Relaxed surfaces of CaCu6Ge2 (I4/mmm)

Miller indices refer to the conventional cell with roughly a = 4.1 Å, c = 15.7 Å. A slab's termination, or an adsorbate's site, needn't be the most stable one. Unless it was free, the lattice is the bulk crystal's, which may come from another functional.

A (105) slab (5 Ca, 30 Cu and 10 Ge atoms), relaxed in r2SCAN+rVV10:
45
Lattice="4.0684 0 0 -2.0342 12.8724 0 0 0 26.5016" pbc="T T F"
Cu 0 9.658 7.901
Cu 0 7.233 7.967
Ge 0 2.437 8.099
Cu 0 4.82 8.095
Ge 2.034 10.77 8.237
Ca 2.034 0.18 8.293
Cu 2.034 8.394 8.691
Cu 2.034 5.939 8.778
Cu 2.034 3.432 8.945
Cu 0 6.357 10.199
Cu 0 3.881 10.317
Cu 0 1.469 10.359
Ge 2.034 11.961 10.477
Ca 0 9.696 10.771
Ge 2.034 7.374 10.975
Cu 2.034 4.996 11.197
Cu 2.034 2.51 11.296
Cu 2.034 0.007 11.446
Cu 0 3.184 12.631
Cu 0 0.732 12.691
Cu 2.034 11.175 12.815
Ge 2.034 8.787 13.036
Ca 0 6.457 13.251
Ge 2.034 4.128 13.466
Cu 2.034 1.739 13.687
Cu 0 12.183 13.811
Cu 0 9.731 13.871
Cu 0 0.035 15.055
Cu 2.034 10.405 15.205
Cu 2.034 7.919 15.305
Ge 2.034 5.541 15.527
Ca 0 3.219 15.731
Ge 2.034 0.953 16.024
Cu 0 11.446 16.143
Cu 0 9.033 16.185
Cu 0 6.558 16.302
Cu 2.034 9.482 17.557
Cu 2.034 6.976 17.724
Cu 2.034 4.521 17.811
Ca 2.034 12.735 18.209
Ge 2.034 2.145 18.264
Cu 0 8.095 18.407
Ge 0 10.478 18.403
Cu 0 5.681 18.535
Cu 0 3.256 18.601

A (114) slab (5 Ca, 30 Cu and 10 Ge atoms), relaxed in r2SCAN+rVV10:
45
Lattice="5.7536 0 0 2.8768 9.765 0 0 0 25.7792" pbc="T T F"
Ge 5.755 5.206 7.282
Cu 1.243 3.325 8.094
Cu 4.511 3.325 8.094
Ca 2.877 6.289 8.108
Cu 5.753 1.227 8.37
Cu 2.877 1.368 8.353
Ge 5.753 7.198 8.708
Cu 7.135 9.15 8.832
Cu 4.372 9.15 8.833
Ge 2.876 3.604 9.776
Cu 1.441 1.71 10.288
Cu 4.31 1.709 10.289
Ca 5.753 4.636 10.533
Cu 2.876 9.448 10.722
Cu 4.417 7.479 10.834
Cu 7.089 7.479 10.837
Cu 5.753 9.536 10.847
Ge 2.878 5.664 11.178
Ge 5.753 1.985 12.169
Cu 1.372 0.107 12.741
Cu 4.381 0.105 12.742
Cu 2.879 7.824 12.843
Ca 2.877 2.985 12.89
Cu 5.751 7.911 12.937
Cu 4.382 5.863 13.038
Cu 7.126 5.865 13.037
Ge 5.754 3.985 13.611
Ge 2.876 0.305 14.601
Cu 2.877 6.199 14.933
Cu 4.213 8.256 14.945
Cu 7.295 8.256 14.943
Cu 5.754 6.287 15.057
Ca 5.754 1.334 15.246
Cu 1.443 4.26 15.491
Cu 4.312 4.26 15.492
Ge 2.878 2.366 16.003
Cu 4.258 6.584 16.946
Cu 7.249 6.585 16.947
Ge 2.878 8.537 17.071
Cu 2.877 4.602 17.426
Cu 5.754 4.743 17.409
Cu 1.242 2.645 17.685
Cu 4.511 2.645 17.686
Ca 5.754 9.446 17.671
Ge 5.752 0.764 18.497

A (101) slab (6 Ca, 36 Cu and 12 Ge atoms), relaxed in r2SCAN+rVV10:
54
Lattice="8.1368 0 0 -2.0342 8.148 0 0 0 26.8387" pbc="T T F"
Ca 0.005 0.119 7.669
Cu 6.108 2.578 8.436
Cu 2.041 2.569 8.456
Cu 0.002 3.82 8.584
Cu 4.081 3.856 8.624
Cu 6.114 5.169 8.919
Ge 0.035 6.364 8.883
Ge 4.046 6.37 8.9
Cu 2.036 5.114 8.98
Ge 2.095 0.589 9.738
Ge 6.043 0.593 9.72
Cu -0.004 1.874 10.104
Cu 4.074 1.918 10.103
Cu 2.032 3.359 10.691
Cu 6.102 3.408 10.655
Cu 0.01 4.795 10.807
Cu 4.055 4.803 10.836
Ca 2.036 7.084 11.389
Ca 6.102 7.086 11.406
Cu 6.099 1.417 12.036
Cu 2.037 1.393 12.064
Cu 0 2.856 12.37
Cu 4.067 2.864 12.394
Cu 2.033 4.179 12.978
Cu 6.106 4.175 12.965
Ge 0.001 5.429 13.125
Ge 4.071 5.423 13.149
Ge -0.001 7.82 13.714
Ge 4.066 7.826 13.689
Cu 0.001 0.922 13.86
Cu 4.065 0.926 13.874
Cu 6.104 2.237 14.444
Cu 2.034 2.245 14.469
Cu -0.003 3.708 14.775
Cu 4.072 3.684 14.802
Ca 2.034 6.162 15.433
Ca 6.101 6.165 15.449
Cu 2.024 0.306 16.031
Cu 6.116 0.298 16.002
Cu 0.002 1.742 16.147
Cu 4.069 1.693 16.184
Cu 2.039 3.227 16.734
Cu 6.097 3.183 16.735
Ge -0.061 4.512 17.1
Ge 4.128 4.508 17.119
Ge 4.091 6.879 17.938
Cu 2.023 8.08 17.92
Cu 6.101 8.135 17.858
Ge -0.035 6.885 17.956
Cu 6.09 1.245 18.215
Cu 2.033 1.281 18.254
Cu -0.007 2.531 18.382
Cu 4.063 2.523 18.403
Ca 2.029 4.982 19.17

A (103) slab (4 Ca, 24 Cu and 8 Ge atoms), relaxed in r2SCAN+rVV10:
36
Lattice="4.0684 0 0 -2.0342 9.9746 0 0 0 28.0128" pbc="T T F"
Cu 2.034 1.995 7.84
Ge 0 9.638 8.305
Cu 0 3.1 8.511
Cu 0 0.732 9.063
Ca 2.034 7.525 9.135
Cu 2.034 4.143 9.375
Ge 0 5.295 9.785
Cu 2.034 1.813 10.168
Cu 0 9.459 10.758
Cu 0 3.097 10.918
Ge 0 7.203 11.51
Cu 0 0.672 11.551
Ca 2.034 4.999 12.34
Cu 2.034 8.252 12.284
Cu 2.034 1.716 12.584
Cu 0 9.325 13.245
Ge 0 2.771 13.27
Cu 0 6.988 13.949
Cu 0 0.515 14.063
Ge 0 4.732 14.742
Cu 2.034 8.153 14.768
Cu 2.034 5.788 15.429
Ca 2.034 2.505 15.673
Cu 0 9.227 15.729
Ge 0 0.301 16.503
Cu 0 6.832 16.462
Cu 0 4.406 17.095
Cu 2.034 8.019 17.255
Cu 2.034 5.69 17.844
Ge 0 2.209 18.228
Cu 2.034 3.361 18.638
Cu 0 6.772 18.95
Ca 0 9.953 18.878
Cu 0 4.404 19.502
Ge 2.034 7.841 19.708
Cu 2.034 5.509 20.172

A (217) slab (8 Ca, 48 Cu and 16 Ge atoms), relaxed in r2SCAN+rVV10:
72
Lattice="9.0972 0 0 0.9097 10.1392 0 0 0 25.9981" pbc="T T F"
Ge 8.194 2.75 7.763
Cu 4.718 6.171 7.938
Cu 2.775 7.666 7.872
Ca 5.467 1.208 7.986
Ge 3.674 9.849 8.061
Cu 6.515 4.39 8.156
Cu 5.515 8.387 8.454
Cu 7.241 6.672 8.551
Cu 8.92 4.864 8.654
Ge 4.408 3.929 9.119
Cu 8.029 8.869 9.109
Cu 0.743 7.167 9.16
Ca 1.79 2.342 9.284
Cu 2.674 5.572 9.262
Ge 8.192 0.857 9.366
Cu 1.809 9.379 9.622
Cu 5.461 5.947 10.142
Cu 3.662 7.733 10.051
Cu 4.509 9.989 10.385
Cu 6.294 8.284 10.71
Ge 4.543 2.005 10.806
Ge 0.909 5.028 10.758
Cu 8.178 6.625 10.831
Ca 7.269 3.455 10.854
Cu 6.361 0.413 11
Cu 9.105 8.88 11.313
Cu 1.737 7.15 11.504
Cu 9.096 0.947 11.68
Cu 2.695 9.376 11.981
Ca 3.623 4.632 12.233
Ge 0.948 3.061 12.271
Ge 6.369 6.143 12.296
Cu 4.533 7.689 12.309
Cu 2.763 1.488 12.358
Cu 5.474 9.92 12.694
Cu 7.328 8.246 12.938
Cu 5.408 2.039 13.06
Cu 7.262 0.364 13.304
Cu 0.876 8.796 13.64
Cu 8.203 2.595 13.689
Ge 6.367 4.142 13.702
Ge 2.69 7.224 13.727
Ca 9.113 5.652 13.765
Cu 0.944 0.909 14.017
Cu 3.64 9.337 14.318
Cu 1.902 3.134 14.495
Cu 3.631 1.404 14.685
Cu 6.375 9.871 14.998
Ca 5.467 6.829 15.144
Cu 4.558 3.66 15.167
Ge 2.73 5.257 15.24
Ge 8.193 8.279 15.192
Cu 6.442 2.001 15.288
Cu 8.227 0.296 15.613
Cu 9.074 2.551 15.947
Cu 7.275 4.338 15.856
Cu 1.83 0.905 16.376
Ge 4.544 9.428 16.632
Cu 0.964 4.712 16.737
Ca 1.848 7.942 16.714
Cu 2.896 3.117 16.838
Cu 4.707 1.416 16.889
Ge 8.328 6.355 16.879
Cu 3.816 5.421 17.344
Cu 5.495 3.612 17.447
Cu 7.221 1.897 17.544
Cu 6.221 5.895 17.842
Ge 9.062 0.435 17.937
Ca 7.269 9.076 18.012
Cu 0.864 2.618 18.126
Cu 8.018 4.113 18.06
Ge 4.542 7.534 18.235

A (112) slab (4 Ca, 24 Cu and 8 Ge atoms), relaxed in r2SCAN+rVV10 with the first 13 atoms held:
36
Lattice="5.7536 0 0 0 8.398 0 0 0 24.9638" pbc="T T F"
Ca 2.877 7.413 10.697
Ge 0 0.18 11.122
Cu 1.438 4.541 11.181
Cu 4.315 4.541 11.181
Cu 0 2.72 12.048
Cu 2.877 2.721 12.048
Cu 1.438 0.9 12.915
Cu 4.315 0.9 12.915
Ge 2.877 5.262 12.975
Ca 0 6.427 13.4
Ge 2.877 7.592 13.824
Cu 1.438 3.556 13.884
Cu 4.315 3.556 13.884
Ge 2.877 7.095 7.418
Cu 1.316 2.825 7.756
Cu 4.437 2.825 7.756
Ca 0 8.31 7.906
Ge 2.877 1.043 8.206
Cu 1.545 5.444 8.512
Cu 4.208 5.444 8.512
Cu 2.877 3.641 9.437
Cu 0 3.709 9.466
Cu 1.493 1.803 10.2
Cu 4.261 1.803 10.2
Ge 0 6.236 10.203
Cu 0 1.743 14.696
Cu 2.877 1.717 14.693
Cu 1.374 8.247 15.519
Cu 4.38 8.247 15.519
Ge 0 4.399 15.823
Ca 2.877 5.525 16.181
Cu 1.509 2.658 16.427
Cu 4.244 2.658 16.427
Ge 0 6.727 16.802
Cu 2.877 0.825 17.156
Cu 0 0.859 17.192

A (323) slab (10 Ca, 60 Cu and 20 Ge atoms), relaxed in r2SCAN+rVV10:
90
Lattice="10.1799 0 0 -1.2373 11.6277 0 0 0 26.0114" pbc="T T F"
Cu 8.42 3.086 7.57
Cu -0.211 4.969 7.815
Ge 7.64 5.314 7.879
Cu 6.178 2.263 8.085
Ca 6.545 9.235 8.115
Ge 8.212 0.739 8.156
Cu 1.175 11.272 8.344
Cu 1.679 7.395 8.389
Cu 3.93 1.612 8.695
Ge -1.15 10.833 8.658
Cu 2.975 9.519 8.784
Cu 5.983 0.059 8.97
Ca 0.81 2.199 9.068
Cu 9.382 7.062 9.072
Cu 5.874 4.337 9.273
Ge 1.588 5.208 9.263
Cu 0.737 9.172 9.557
Ge 3.569 3.744 9.699
Cu 7.077 6.496 9.792
Cu 7.83 2.615 9.858
Ca 4.026 6.809 10.209
Cu 2.549 11.492 10.241
Cu 9.471 4.849 10.263
Cu 8.677 9.066 10.322
Ge 4.619 9.872 10.473
Cu 5.543 2.035 10.571
Cu 0.921 7.022 10.846
Cu 0.126 11.126 10.827
Ge 6.514 8.437 11.01
Cu 7.202 4.564 11.289
Ca 7.203 11.537 11.284
Cu 3.191 1.97 11.377
Cu 2.448 9.432 11.48
Cu 8.757 6.818 11.608
Ge 9.247 2.924 11.715
Cu 4.823 4.081 11.828
Cu 5.36 0.019 12.035
Ge 0.948 1.436 12.137
Cu 0.129 9.016 12.184
Ca 1.674 4.458 12.386
Cu 7.037 2.455 12.542
Cu 6.416 6.551 12.465
Cu 1.76 11.455 12.724
Ge 2.285 7.488 12.79
Cu 7.921 8.712 12.906
Cu 8.763 4.792 13.105
Ge 4.219 6.015 13.222
Cu 4.744 2.048 13.287
Cu 0.088 6.952 13.546
Cu -0.534 11.048 13.469
Ca 4.829 9.046 13.625
Cu 6.375 4.487 13.828
Ge 6.793 0.44 13.874
Cu 2.381 1.857 13.977
Cu 1.68 9.422 14.183
Ge 7.437 10.579 14.296
Cu 7.926 6.685 14.403
Cu 4.055 4.072 14.531
Cu 3.312 11.533 14.634
Ca 9.48 1.967 14.728
Cu -0.698 8.94 14.722
Ge -0.01 5.067 15.002
Cu 6.378 2.378 15.185
Cu 5.583 6.481 15.166
Cu 0.961 11.469 15.441
Ge 1.884 3.631 15.538
Cu 8.007 4.438 15.689
Cu 7.213 8.655 15.749
Cu 3.954 2.012 15.77
Ca 2.477 6.694 15.803
Cu -0.573 7.007 16.219
Cu 8.853 10.889 16.153
Ge 2.935 9.759 16.313
Cu 5.767 4.331 16.454
Ge 4.916 8.295 16.749
Cu 0.629 9.167 16.738
Cu 7.302 6.441 16.939
Ca 5.694 11.305 16.944
Cu 1.758 1.817 17.042
Cu 3.529 3.984 17.227
Cu 3.811 0.263 17.317
Ge 7.654 2.67 17.353
Cu 4.825 6.108 17.622
Cu 5.329 2.232 17.667
Ge 9.709 1.137 17.856
Ca -0.041 4.269 17.896
Cu 0.326 11.241 17.927
Ge 9.043 8.189 18.132
Cu 6.715 8.534 18.196
Cu 8.264 10.417 18.442

A (118) slab (7 Ca, 42 Cu and 14 Ge atoms), relaxed in r2SCAN+rVV10:
63
Lattice="5.7536 0 0 2.8768 13.9522 0 0 0 25.9885" pbc="T T F"
Ge 5.753 5.15 7.63
Ca 5.752 2.146 8.128
Cu 4.405 7.047 8.066
Cu 7.101 7.046 8.067
Cu 2.875 8.914 8.224
Cu 5.754 9.079 8.181
Ge 2.878 13.013 8.36
Cu 4.135 10.986 8.551
Cu 7.372 10.988 8.55
Ge 2.875 2.692 9.054
Cu 1.465 4.59 9.475
Cu 4.287 4.589 9.475
Ca 5.753 13.625 9.514
Cu 2.877 6.566 9.872
Cu 5.752 6.483 10.053
Cu 4.35 8.581 10.161
Cu 7.156 8.579 10.164
Ge 5.754 10.545 10.245
Ge 5.754 0.283 10.551
Cu 1.415 2.205 10.972
Cu 4.338 2.204 10.971
Ca 2.877 11.268 11.278
Cu 2.877 4.112 11.439
Cu 5.753 4.207 11.472
Cu 1.544 6.153 11.922
Cu 4.209 6.152 11.924
Ge 2.878 8.16 12.001
Ge 5.754 12.055 12.272
Cu 4.273 13.935 12.509
Cu 7.234 13.934 12.509
Cu 2.877 1.921 12.977
Cu 5.753 1.973 13.012
Ca 5.754 8.923 12.994
Cu 1.48 3.912 13.48
Cu 4.273 3.913 13.48
Ge 5.754 5.792 13.717
Ge 2.876 9.687 13.988
Cu 4.21 11.694 14.066
Cu 7.299 11.695 14.065
Cu 5.754 13.639 14.516
Cu 2.877 13.735 14.55
Ca 2.877 6.579 14.71
Cu 1.462 1.69 15.017
Cu 4.293 1.691 15.017
Ge 2.877 3.612 15.438
Ge 5.753 7.302 15.744
Cu 4.351 9.268 15.825
Cu 7.157 9.266 15.827
Cu 5.755 11.364 15.936
Cu 2.876 11.281 16.117
Ca 5.754 4.221 16.474
Cu 4.289 13.257 16.513
Cu 7.22 13.258 16.513
Ge 5.755 1.203 16.935
Cu 1.618 6.861 17.438
Cu 4.135 6.859 17.438
Ge 2.876 4.833 17.628
Cu 5.753 8.768 17.807
Cu 2.878 8.933 17.764
Ca 2.878 1.748 17.861
Cu 4.406 10.801 17.921
Cu 7.102 10.8 17.923
Ge 5.755 12.697 18.359

A (113) slab (9 Ca, 54 Cu and 18 Ge atoms), relaxed in r2SCAN+rVV10 with the first 31 atoms held:
81
Lattice="5.7536 0 0 2.8768 17.9858 0 0 0 26.3422" pbc="T T F"
Ge 2.877 6.63 11.224
Cu 2.877 0.7 11.26
Cu 5.754 0.701 11.26
Ge 2.877 12.756 11.296
Cu 4.315 16.756 11.844
Cu 7.192 16.756 11.844
Cu 4.315 10.933 11.938
Cu 7.192 10.933 11.938
Ca 5.754 13.845 11.891
Cu 2.877 9.003 12.522
Cu 5.754 9.003 12.522
Ge 2.877 14.933 12.486
Ge 5.754 3.073 12.558
Cu 1.438 7.073 13.106
Cu 4.315 7.073 13.106
Cu 1.438 1.25 13.2
Cu 4.315 1.25 13.2
Ca 2.877 4.161 13.153
Ge 5.754 5.25 13.748
Ge 5.754 11.376 13.82
Cu 2.877 17.305 13.784
Cu 5.754 17.306 13.784
Ca 2.877 12.464 14.415
Cu 4.315 15.375 14.368
Cu 7.192 15.375 14.368
Cu 4.315 9.553 14.462
Cu 7.192 9.553 14.462
Cu 2.877 7.623 15.046
Cu 5.754 7.622 15.046
Ge 5.754 13.552 15.01
Ge 2.877 1.693 15.082
Ge 5.753 5.716 7.349
Ca 2.875 6.844 8.021
Cu 1.563 9.743 8.301
Cu 4.19 9.743 8.3
Cu 1.247 3.951 8.379
Cu 4.504 3.953 8.379
Ge 5.753 7.911 8.48
Ge 5.751 14.012 8.631
Cu 5.75 1.909 8.854
Cu 2.877 1.979 8.862
Ca 2.875 15.138 9.282
Cu 1.407 0.042 9.429
Cu 4.345 0.038 9.433
Cu 4.408 12.233 9.474
Cu 7.096 12.233 9.475
Ge 5.75 16.175 9.821
Ge 2.875 4.461 10.01
Cu 5.753 10.307 10.079
Cu 2.876 10.371 10.123
Cu 1.39 8.383 10.556
Cu 4.363 8.383 10.556
Cu 1.445 2.649 10.709
Cu 4.307 2.649 10.711
Ca 5.754 5.583 10.653
Ca 5.754 2.749 15.636
Cu 1.445 5.677 15.595
Cu 4.31 5.677 15.595
Cu 4.269 17.91 15.772
Cu 7.239 17.911 15.772
Cu 2.877 15.954 16.245
Cu 5.754 15.972 16.241
Ge 2.879 3.866 16.288
Ge 2.878 10.114 16.502
Cu 4.266 13.975 16.786
Cu 7.244 13.974 16.783
Cu 1.396 8.285 16.88
Cu 4.36 8.284 16.882
Ca 5.756 11.164 17.041
Cu 2.878 6.353 17.439
Cu 5.756 6.414 17.452
Ge 5.755 0.493 17.804
Ge 2.879 12.278 17.803
Cu 1.258 4.385 17.922
Cu 4.501 4.383 17.921
Cu 4.363 16.629 18.094
Cu 7.145 16.631 18.093
Ca 2.879 1.508 18.294
Cu 5.756 14.731 18.543
Cu 2.875 14.72 18.578
Ge 5.757 2.652 18.975

A (113) slab (9 Ca, 54 Cu and 18 Ge atoms), relaxed in r2SCAN+rVV10:
81
Lattice="5.7536 0 0 2.8768 17.9858 0 0 0 26.3782" pbc="T T F"
Ge 2.872 4.284 7.359
Cu 5.751 10.104 7.881
Ca 5.751 5.484 8.068
Cu 1.631 2.515 8.392
Cu 4.116 2.516 8.394
Cu 1.585 8.419 8.477
Cu 4.165 8.418 8.48
Ge 2.874 12.569 8.511
Ge 2.875 6.42 8.555
Cu 2.873 0.466 8.912
Cu 5.752 0.605 8.883
Ca 5.751 13.713 9.236
Cu 4.164 10.827 9.501
Cu 7.339 10.829 9.5
Cu 4.257 16.675 9.585
Cu 7.246 16.675 9.579
Ge 2.874 14.731 9.707
Ge 5.752 3.01 10.026
Cu 5.754 8.93 10.219
Cu 2.874 9.009 10.48
Cu 1.538 6.966 10.645
Cu 4.214 6.968 10.646
Ca 2.876 4.124 10.659
Cu 1.437 1.189 10.76
Cu 4.312 1.191 10.757
Ge 5.752 5.206 11.185
Ge 5.752 11.352 11.268
Cu 5.755 17.205 11.419
Cu 2.873 17.323 11.534
Cu 4.203 15.269 11.776
Cu 7.303 15.266 11.775
Ca 2.877 12.367 11.851
Cu 4.455 9.567 12.231
Cu 7.051 9.57 12.232
Ge 5.754 13.536 12.407
Ge 2.877 1.716 12.586
Cu 5.755 7.532 12.582
Cu 2.875 7.673 12.677
Cu 1.511 5.635 13.008
Cu 4.243 5.637 13.011
Ca 5.754 2.781 13.189
Cu 4.388 17.911 13.367
Cu 7.12 17.913 13.37
Cu 5.756 15.875 13.701
Ge 2.877 3.846 13.793
Cu 2.875 16.016 13.796
Ge 2.877 10.012 13.971
Cu 4.176 13.981 14.147
Cu 7.333 13.977 14.146
Ca 5.754 11.181 14.527
Cu 1.327 8.282 14.603
Cu 4.427 8.279 14.602
Cu 5.758 6.224 14.844
Cu 2.875 6.342 14.959
Ge 2.879 12.196 15.111
Ge 5.756 0.356 15.193
Cu 1.441 4.372 15.621
Cu 4.316 4.373 15.618
Ca 2.878 1.438 15.72
Cu 4.417 16.579 15.732
Cu 7.092 16.582 15.733
Cu 5.757 14.539 15.899
Cu 2.877 14.618 16.159
Ge 5.755 2.552 16.353
Ge 5.756 8.817 16.671
Cu 1.384 6.873 16.799
Cu 4.373 6.873 16.793
Cu 4.466 12.721 16.877
Cu 7.045 12.719 16.878
Ca 2.879 9.835 17.142
Cu 5.755 4.957 17.495
Cu 2.88 5.097 17.466
Ge 5.755 17.128 17.823
Ge 5.756 10.979 17.867
Cu 4.465 15.129 17.898
Cu 7.045 15.129 17.901
Cu 1.637 3.046 17.984
Cu 4.122 3.047 17.986
Ca 5.756 0.078 18.31
Cu 2.879 13.444 18.497
Ge 2.882 1.278 19.019

A (001) slab (4 Ca, 24 Cu and 8 Ge atoms), relaxed in r2SCAN+rVV10:
36
Lattice="4.0684 0 0 0 8.1368 0 0 0 30.7999" pbc="T T F"
Ca 0 0 7.832
Ge 2.034 2.055 8.711
Ge 2.034 6.082 8.711
Cu 0 2.103 10.037
Cu 2.034 4.068 10.016
Cu 0 6.034 10.037
Cu 2.034 0 10.095
Cu 0 0 11.419
Cu 2.034 2.056 11.439
Cu 2.034 6.081 11.439
Cu 0 4.068 11.483
Cu 2.034 0 12.864
Cu 0 2.023 12.873
Cu 2.034 4.068 12.882
Cu 0 6.114 12.873
Ge 0 0 14.145
Ge 0 4.068 14.15
Ca 2.034 2.034 15.4
Ca 2.034 6.103 15.4
Ge 0 4.068 16.65
Ge 0 0 16.654
Cu 2.034 0 17.936
Cu 0 2.023 17.927
Cu 2.034 4.068 17.918
Cu 0 6.114 17.927
Cu 0 4.068 19.317
Cu 0 0 19.381
Cu 2.034 2.056 19.361
Cu 2.034 6.081 19.361
Cu 2.034 0 20.705
Cu 0 2.103 20.763
Cu 2.034 4.068 20.784
Cu 0 6.034 20.763
Ge 2.034 2.055 22.089
Ge 2.034 6.082 22.089
Ca 0 0 22.968

A (111) slab (8 Ca, 48 Cu and 16 Ge atoms), relaxed in r2SCAN+rVV10 with the first 28 atoms held:
72
Lattice="5.7536 0 0 -2.8768 16.04 0 0 0 26.5941" pbc="T T F"
Ge 2.877 14.304 11.079
Ca 0 15.524 11.301
Ge 0 0.704 11.524
Cu -1.438 9.995 11.755
Cu 1.438 9.995 11.755
Cu 0 3.365 12.009
Cu 2.877 3.365 12.009
Cu -1.438 12.775 12.262
Cu 1.438 12.775 12.262
Ge 2.877 6.026 12.494
Ca 0 7.246 12.716
Ge 2.877 8.466 12.939
Cu 1.438 1.717 13.17
Cu 4.315 1.717 13.17
Cu 0 11.127 13.424
Cu 2.877 11.127 13.424
Cu 1.438 4.497 13.677
Cu 4.315 4.497 13.677
Ge 0 13.788 13.909
Ca 2.877 15.008 14.131
Ge 2.877 0.188 14.354
Cu -1.438 9.479 14.585
Cu 1.438 9.479 14.585
Cu 0 2.849 14.839
Cu 2.877 2.849 14.839
Cu -1.438 12.26 15.092
Cu 1.438 12.26 15.092
Ge 0 5.51 15.324
Cu 1.341 2.758 7.856
Cu 4.414 2.758 7.855
Ge 0.002 14.643 8.135
Cu 1.58 5.299 8.231
Cu 4.173 5.299 8.231
Ca 2.878 15.951 8.418
Ge 2.878 1.036 8.469
Cu -1.59 10.661 9.066
Cu 1.59 10.658 9.068
Ge -0.001 6.629 9.403
Cu 0 3.816 9.457
Cu 2.877 3.83 9.494
Cu -1.382 13.255 9.463
Cu 1.384 13.253 9.462
Ca 2.877 7.783 9.79
Ge -0.002 9.077 9.908
Cu 1.542 2.065 10.384
Cu 4.212 2.066 10.385
Cu 0 11.639 10.659
Cu 2.877 11.709 10.698
Cu 1.327 5.155 10.944
Cu 4.426 5.153 10.944
Ca 2.876 6.699 15.524
Ge -0.002 7.908 15.717
Cu 1.464 1.173 15.998
Cu 4.29 1.173 15.998
Cu 0 10.569 16.211
Cu 2.876 10.582 16.204
Cu 1.438 4.038 16.503
Cu 4.315 4.038 16.504
Ge 2.877 13.403 16.866
Ca 0 14.573 17.022
Cu -1.498 8.818 17.306
Cu 1.496 8.815 17.303
Ge 2.877 15.867 17.357
Cu 0 2.325 17.517
Cu 2.876 2.457 17.573
Cu -1.386 11.773 17.762
Cu 1.384 11.777 17.761
Ge 2.875 4.95 18.223
Ca -0.001 6.194 18.385
Ge 2.875 7.417 18.729
Cu 0.003 10.077 18.744
Cu 2.872 10.068 18.786
